Relaxed structures from a DFT study of these cases:
- an N dangling bond (backed by three Ga) with S in place of the N near the interface of Al2SiO5 on GaN(0001)
- an N dangling bond (backed by three Ga) near the interface of Al2SiO5 on GaN(0001)

They can include metastable forms and reference structures, such as a clean host or a free molecule. Learned potentials proposed many of the starting structures, and made any amorphous part.

A periodic cell (Al30Ga75H3N74O76SSi15), relaxed in HSE06:
274
Lattice="11.4785 0 0 -0.4415 11.47 0 0.5053 -0.5656 23.5528" pbc="T T T"
N 4.925 6.307 0.009
N 3.575 0.917 0.053
N 0.474 1.667 0.066
N 2.724 3.96 0.09
N 10.316 7.879 0.083
N 7.229 8.66 0.067
N 1.005 10.149 0.051
N 9.396 10.863 0.083
Ga 8.469 0.701 0.491
Ga 5.363 1.472 0.517
Ga 7.543 3.612 0.538
Ga 4.525 4.522 0.587
Ga 1.467 5.295 0.647
Ga 3.609 7.557 0.558
Ga 5.84 9.873 0.574
Ga 2.815 10.563 0.612
Ga 2.248 2.197 0.7
Ga 10.688 2.997 0.652
Ga 9.999 6.042 0.651
Ga 6.599 6.931 0.655
Ga 0.607 8.356 0.673
Ga 8.943 9.084 0.736
Ga -0.324 11.386 0.724
N 8.473 0.687 2.48
N 5.396 1.443 2.496
N 7.599 3.732 2.501
N 5.845 9.889 2.542
N 2.294 2.198 2.625
N 10.691 2.981 2.598
N 4.517 4.502 2.562
N 1.44 5.298 2.596
N 9.844 6.046 2.585
N 6.718 6.824 2.593
N 3.614 7.572 2.554
N 0.568 8.34 2.605
N 2.758 10.623 2.572
N -0.342 11.382 2.642
N 8.95 9.103 2.651
Ga 6.719 0.191 3.181
Ga 3.643 0.928 3.21
Ga 8.914 2.465 3.176
Ga 5.833 3.229 3.168
Ga 2.76 3.998 3.206
Ga 11.156 4.762 3.224
Ga 8.048 5.527 3.151
Ga 4.94 6.292 3.183
Ga 1.886 7.067 3.249
Ga 10.281 7.829 3.248
Ga 7.158 8.608 3.218
Ga 4.08 9.348 3.193
Ga 9.354 10.902 3.231
Ga 0.531 1.703 3.256
Ga 1.006 10.122 3.251
N 6.723 0.186 5.14
N 8.925 2.466 5.131
N 5.837 3.233 5.125
N 8.05 5.527 5.121
N 4.947 6.294 5.139
N 3.633 0.935 5.166
N 0.54 1.698 5.201
N 2.747 3.991 5.162
N 11.148 4.761 5.166
N 1.87 7.066 5.191
N 10.271 7.834 5.188
N 7.159 8.6 5.166
N 4.073 9.356 5.154
N 0.99 10.126 5.195
N 9.367 10.896 5.176
Ga 11.575 -0.086 5.836
Ga 8.484 0.694 5.798
Ga 5.394 1.459 5.783
Ga 2.313 2.212 5.817
Ga 10.688 2.979 5.79
Ga 7.601 3.743 5.761
Ga 4.514 4.513 5.776
Ga 1.435 5.274 5.801
Ga 9.816 6.038 5.772
Ga 6.713 6.801 5.763
Ga 3.646 7.572 5.803
Ga 0.558 8.346 5.835
Ga 8.927 9.105 5.801
Ga 5.831 9.871 5.796
Ga 2.757 10.623 5.829
N 8.495 0.692 7.746
N 5.381 1.465 7.729
N 10.695 2.979 7.738
N 7.601 3.737 7.715
N 4.503 4.513 7.726
N 1.436 5.277 7.745
N 9.829 6.04 7.715
N 6.706 6.799 7.714
N 3.645 7.566 7.746
N 5.825 9.873 7.747
N 11.566 -0.092 7.799
N 2.305 2.207 7.784
N 0.568 8.361 7.785
N 8.93 9.098 7.752
N 2.747 10.619 7.791
Ga 6.715 0.2 8.347
Ga 8.051 5.536 8.305
Ga 3.64 0.926 8.413
Ga 0.522 1.7 8.394
Ga 8.935 2.478 8.373
Ga 5.823 3.251 8.361
Ga 2.753 4.007 8.393
Ga 11.151 4.762 8.355
Ga 4.945 6.283 8.398
Ga 1.889 7.06 8.39
Ga 10.273 7.826 8.361
Ga 7.153 8.582 8.359
Ga 4.069 9.331 8.429
Ga 9.348 10.872 8.426
Ga 0.989 10.141 8.475
N 8.071 5.548 10.23
N 6.708 0.23 10.269
N 8.947 2.494 10.332
N 5.813 3.267 10.306
N 11.165 4.756 10.304
N 1.892 7.055 10.32
N 10.305 7.813 10.297
N 7.139 8.57 10.298
N 3.637 0.919 10.382
N 0.502 1.696 10.357
N 2.738 4.007 10.359
N 4.937 6.26 10.355
N 4.067 9.3 10.38
N 9.306 10.863 10.403
N 0.975 10.173 10.487
Ga 9.828 6.041 10.846
Ga 5.402 1.47 10.939
Ga 2.285 2.208 10.887
Ga 7.595 3.795 10.85
Ga 6.716 6.779 10.883
Ga 0.579 8.323 10.943
Ga 5.842 9.886 10.897
Ga 11.482 -0.06 11.045
Ga 8.435 0.72 10.96
Ga 10.698 3.009 10.974
Ga 4.497 4.508 11.039
Ga 1.429 5.302 10.956
Ga 8.907 9.021 10.995
Ga 3.635 7.522 11.106
Ga 2.812 10.595 11.111
H 9.024 8.66 12.48
O 5.997 10.344 12.608
O 2.226 2.097 12.748
O 7.566 3.832 12.696
O 9.79 5.673 12.69
O 6.843 6.411 12.668
O 8.338 1.091 12.828
O 5.451 1.825 12.798
O 0.954 8.181 12.753
O 11.079 0.382 12.894
O 11.1 3.161 12.879
O 4.156 4.163 12.907
O 1.176 5.455 12.855
O 3.554 7.073 12.88
O 3.29 10.452 12.879
Al 7.106 2.269 13.417
Al 0.608 1.781 13.513
Al 11.131 4.835 13.483
Al 8.189 5.437 13.491
Al 3.86 2.243 13.603
Al 2.146 6.654 13.783
Al 9.496 0.184 13.873
O 8.133 10.093 13.996
Si 6.449 10.078 14.091
Si 0.546 8.815 14.182
Al 6.357 7.045 14.274
Si 4.278 4.766 14.435
O 1.333 10.196 14.442
Si 2.864 10.8 14.375
O 10.489 8.892 14.463
O 3.441 0.899 14.641
O 8.13 7.041 14.601
O 5.945 8.648 14.616
O 5.56 5.602 14.826
Al 8.832 8.639 14.838
O 8.751 4.49 14.86
O 7.104 2.412 15.089
O 4.091 3.257 15.128
O 2.955 5.516 15.088
O 1.142 7.529 15.072
O 6.477 -0.286 15.159
O 0.764 1.712 15.188
O 11.191 5.236 15.262
O 9.711 0.74 15.452
O 3.553 10.286 15.831
Si 9.757 4.748 16.016
Al 0.102 6.741 16.437
O 8.617 9.236 16.407
Al 5.611 -0.366 16.643
Al 1.068 0.803 16.559
Si 6.665 2.439 16.584
Al 3.61 2.409 16.743
O 5.299 1.523 16.831
O 10.092 3.339 16.801
O 1.796 3.499 16.918
Al 2.791 5.046 16.949
O 0.776 10.563 16.872
Al 9.484 1.354 16.994
O 9.697 6.094 16.955
O 6.6 3.883 17.246
O 2.687 0.973 17.293
O 1.478 6.177 17.409
O 11.17 8.139 17.4
Al 2.662 10.633 17.383
O 7.773 1.608 17.529
Al 0.239 3.224 17.613
O 4.001 3.889 17.749
O 3.901 6.62 17.674
O 6.726 6.772 17.733
Si 8.149 9.697 17.823
O 6.541 10.139 17.763
O 11.307 1.38 17.853
Si 0.403 9.413 17.969
O 9.374 -0.285 18.219
Al 8.442 6.724 18.234
O 2.034 9.048 18.188
O 4.218 10.8 18.202
Al 2.424 7.317 18.444
Si 5.329 6.9 18.506
Al 5.546 4.078 18.611
O 8.451 8.44 18.808
O 11.317 4.119 19.032
Al 10.758 0.146 19.235
Al 5.447 10.055 19.209
O 11.255 10.194 19.197
O 8.857 5.312 19.295
O 4.986 8.303 19.261
Al 7.531 1.736 19.387
O 9.155 2.553 19.455
O 5.367 5.599 19.537
O 6.145 2.77 19.635
Si 9.81 4.085 19.627
O 7.107 0.085 19.979
O 2.07 6.947 20.045
O 10.69 0.894 20.886
O 5.358 10.019 21.074
O 10.251 3.76 21.226
O 1.743 -0.366 21.313
O 7.655 2.001 21.343
O 1.431 2.566 21.328
O 2.359 4.715 21.336
O 9.428 7.37 21.308
O 4.561 2.412 21.427
O 6.351 7.49 21.378
O 2.94 9.064 21.366
O 8.037 9.849 21.356
Al 9.443 2.149 21.505
Si 6.163 2.851 21.506
O 6.446 4.412 21.499
Al 5.614 5.893 21.517
O 0.333 6.032 21.515
Si 2.393 6.353 21.502
O 4.025 6.708 21.514
O 0.271 8.646 21.46
Si 6.757 10.796 21.477
Al 0.509 4.221 21.63
Al 4.605 8.45 21.553
Al 7.934 8.134 21.716
Al 0.826 0.993 21.759
Al 3.068 3.17 21.8
Si 1.537 9.606 21.828
Si 10.902 7.331 21.877
H 4.039 0.374 22.587
H 9.905 10.215 22.62
S 8.583 5.024 23.171
N 7.175 -0.336 23.255
N 9.484 1.895 23.414
N 6.28 2.647 23.427
N 2.312 6.528 23.39
N 11.743 4.159 23.55
N 4.627 8.753 23.515

A periodic cell (Al30Ga75H3N74O76SSi15, charge +2), relaxed in HSE06:
274
Lattice="11.4785 0 0 -0.4415 11.47 0 0.5053 -0.5656 23.5528" pbc="T T T"
N 1.068 10.152 0.028
N 3.614 0.913 0.052
N 0.489 1.663 0.076
N 2.728 3.927 0.135
N 10.389 7.876 0.071
N 9.435 10.847 0.062
Ga 3.65 7.54 0.423
Ga 8.518 0.69 0.498
Ga 5.41 1.423 0.525
Ga 7.599 3.608 0.565
Ga 6.745 6.909 0.633
Ga 5.927 9.863 0.559
Ga 2.86 10.564 0.629
Ga 2.249 2.155 0.725
Ga 10.702 2.992 0.655
Ga 1.487 5.28 0.682
Ga 10.056 6.048 0.658
Ga 0.667 8.365 0.679
Ga 8.981 9.067 0.698
Ga -0.293 11.37 0.716
Ga 4.474 4.344 0.773
N 3.687 7.513 2.434
N 8.507 0.668 2.475
N 5.43 1.418 2.492
N 7.626 3.712 2.513
N 5.892 9.858 2.514
N 2.32 2.163 2.639
N 10.714 2.966 2.594
N 1.467 5.271 2.612
N 9.872 6.03 2.576
N 6.74 6.795 2.55
N 0.616 8.32 2.597
N 8.98 9.074 2.614
N 2.801 10.589 2.567
N -0.311 11.354 2.63
N 4.533 4.459 2.653
Ga 6.755 0.161 3.181
Ga 3.678 0.899 3.225
Ga 8.946 2.441 3.192
Ga 5.88 3.183 3.215
Ga 11.174 4.743 3.24
Ga 8.081 5.504 3.163
Ga 4.98 6.268 3.204
Ga 1.939 7.044 3.225
Ga 10.316 7.813 3.243
Ga 7.197 8.582 3.213
Ga 4.13 9.305 3.161
Ga 9.383 10.873 3.225
Ga 0.547 1.675 3.263
Ga 2.754 3.957 3.265
Ga 1.04 10.102 3.256
N 6.743 0.156 5.13
N 8.945 2.442 5.136
N 5.861 3.202 5.149
N 8.065 5.506 5.118
N 4.971 6.269 5.137
N 7.182 8.568 5.149
N 4.099 9.317 5.12
N 3.656 0.906 5.169
N 0.555 1.674 5.199
N 2.758 3.962 5.192
N 11.163 4.739 5.171
N 1.903 7.043 5.164
N 10.291 7.811 5.175
N 1.012 10.102 5.189
N 9.383 10.867 5.164
Ga 11.59 -0.111 5.833
Ga 8.502 0.667 5.801
Ga 5.418 1.423 5.799
Ga 2.325 2.176 5.832
Ga 10.707 2.954 5.804
Ga 7.626 3.72 5.779
Ga 4.532 4.485 5.791
Ga 1.45 5.258 5.811
Ga 9.832 6.019 5.779
Ga 6.735 6.78 5.778
Ga 3.666 7.547 5.808
Ga 0.58 8.318 5.825
Ga 8.946 9.08 5.803
Ga 5.853 9.84 5.79
Ga 2.782 10.589 5.822
N 8.499 0.67 7.743
N 5.397 1.434 7.737
N 10.705 2.954 7.747
N 7.612 3.716 7.723
N 4.51 4.488 7.734
N 1.442 5.257 7.75
N 9.831 6.019 7.716
N 6.712 6.779 7.722
N 3.651 7.54 7.741
N 8.934 9.075 7.748
N 5.839 9.846 7.737
N 11.572 -0.114 7.787
N 2.312 2.177 7.788
N 0.568 8.33 7.771
N 2.757 10.588 7.781
Ga 8.056 5.514 8.317
Ga 6.728 0.166 8.363
Ga 3.651 0.899 8.405
Ga 0.531 1.672 8.403
Ga 8.941 2.452 8.382
Ga 5.833 3.224 8.364
Ga 2.754 3.979 8.395
Ga 11.153 4.742 8.357
Ga 4.95 6.26 8.403
Ga 1.892 7.042 8.393
Ga 10.273 7.803 8.365
Ga 7.161 8.562 8.376
Ga 4.086 9.303 8.42
Ga 9.353 10.852 8.418
Ga 0.986 10.111 8.452
N 8.061 5.526 10.24
N 6.715 0.196 10.292
N 8.944 2.472 10.344
N 5.813 3.242 10.306
N 11.156 4.739 10.304
N 1.881 7.043 10.323
N 10.285 7.793 10.304
N 7.138 8.552 10.32
N 3.645 0.893 10.37
N 0.507 1.668 10.371
N 2.725 3.972 10.363
N 4.927 6.239 10.357
N 4.075 9.276 10.363
N 9.301 10.852 10.381
N 0.951 10.142 10.456
Ga 5.409 1.446 10.934
Ga 2.293 2.168 10.897
Ga 7.592 3.773 10.861
Ga 1.422 5.283 10.946
Ga 9.817 6.019 10.853
Ga 6.706 6.757 10.891
Ga 0.558 8.302 10.94
Ga 5.836 9.862 10.934
Ga 11.467 -0.088 11.039
Ga 8.444 0.699 10.974
Ga 10.699 2.988 10.964
Ga 4.49 4.481 11.019
Ga 8.907 9.019 11.003
Ga 2.786 10.562 11.025
Ga 3.627 7.508 11.1
H 9.06 8.823 12.514
O 7.561 3.808 12.71
O 9.764 5.653 12.7
O 6.805 6.378 12.679
O 5.916 10.288 12.668
O 5.466 1.809 12.798
O 2.257 1.943 12.774
O 1.147 5.464 12.834
O 0.838 8.16 12.78
O 3.124 10.342 12.806
O 11.023 0.349 12.897
O 8.325 1.044 12.858
O 11.122 3.14 12.869
O 4.115 4.118 12.874
O 3.505 7.085 12.879
Al 7.116 2.249 13.428
Al 0.583 1.731 13.482
Al 11.124 4.818 13.465
Al 8.165 5.426 13.504
Al 3.878 2.185 13.594
Al 2.059 6.716 13.746
Al 9.46 0.133 13.922
O 8.039 10.073 14.141
Si 0.401 8.823 14.193
Si 6.353 10.032 14.163
Al 6.283 6.996 14.276
Si 2.686 10.707 14.269
Si 4.167 4.752 14.383
O 1.103 10.285 14.35
O 3.727 0.726 14.649
O 8.052 7.006 14.637
O 10.366 8.838 14.575
O 5.874 8.591 14.676
O 5.454 5.56 14.823
O 8.702 4.465 14.876
O 2.851 5.52 15.03
Al 8.705 8.603 14.983
O 0.833 1.667 15.144
O 7.099 2.314 15.119
O 3.929 3.24 15.09
O 1.083 7.586 15.094
O 6.346 -0.339 15.23
O 11.172 5.225 15.242
O 9.745 0.689 15.515
O 3.264 10.109 15.713
Si 9.745 4.723 15.997
Al 4.969 0.009 16.15
Al 11.519 6.756 16.436
Al 0.943 0.736 16.526
Si 6.629 2.449 16.598
O 8.501 9.106 16.595
Al 3.403 2.508 16.743
O 5.157 1.699 16.814
O 10.071 3.334 16.799
O 1.753 3.497 16.883
Al 2.708 5.092 16.85
O 9.695 6.085 16.927
O 0.65 10.502 16.893
Al 9.393 1.233 17.071
O 2.633 0.916 17.156
O 6.57 3.915 17.22
Al 2.512 10.529 17.316
O 1.443 6.202 17.395
O 3.88 6.641 17.478
O 11.099 8.095 17.492
O 7.698 1.667 17.639
Al 11.674 3.215 17.599
O 6.766 6.87 17.645
O 3.901 3.966 17.724
O 11.319 1.391 17.876
O 4.165 10.797 17.906
Si 0.316 9.379 18.042
Si 8.218 9.638 18.051
O 9.465 -0.295 18.236
Al 8.502 6.746 18.2
Si 5.303 6.979 18.244
O 1.966 9.033 18.216
O 6.746 10.163 18.308
Al 2.439 7.321 18.393
Al 5.452 4.114 18.502
O 11.352 4.198 18.983
O 8.596 8.347 18.988
Al 5.24 9.972 19.005
O 4.812 8.266 19.108
Al 10.796 0.191 19.286
O 8.853 5.345 19.303
O 11.245 10.197 19.279
O 5.353 5.682 19.352
Al 7.543 2.088 19.473
O 9.228 2.631 19.458
Si 9.875 4.165 19.631
O 6.136 3.131 19.776
O 2.206 6.942 20.012
O 7.621 0.675 20.538
O 10.723 0.976 20.901
O 5.476 10.199 20.856
Al 5.523 6.195 20.995
O 10.345 3.825 21.214
O 6.387 7.645 21.227
O 1.733 -0.318 21.311
O 1.491 2.595 21.348
O 2.48 4.733 21.34
O 9.531 7.328 21.316
O 3.031 9.267 21.287
O 8.126 9.873 21.323
O 7.743 2.914 21.437
O 0.395 8.625 21.434
Al 9.425 2.229 21.479
O 4.631 2.484 21.493
O 0.488 6.059 21.512
Si 2.391 6.363 21.495
Si 6.892 10.871 21.466
Al 0.579 4.223 21.642
O 4.047 6.869 21.581
Al 8.038 8.161 21.577
Al 4.649 8.663 21.564
Si 6.143 3.073 21.728
Al 0.831 1.039 21.775
Al 3.109 3.186 21.846
Si 1.592 9.666 21.808
Si 11.001 7.339 21.878
O 5.823 4.872 22.116
H 4.07 0.36 22.586
H 9.931 10.225 22.596
S 8.656 5.006 23.146
N 7.224 -0.364 23.26
N 9.491 1.884 23.391
N 2.361 6.511 23.386
N 6.3 2.652 23.497
N 11.782 4.158 23.548
N 5.572 5.463 23.516
N 7.776 8.062 23.523
N 4.702 8.768 23.48
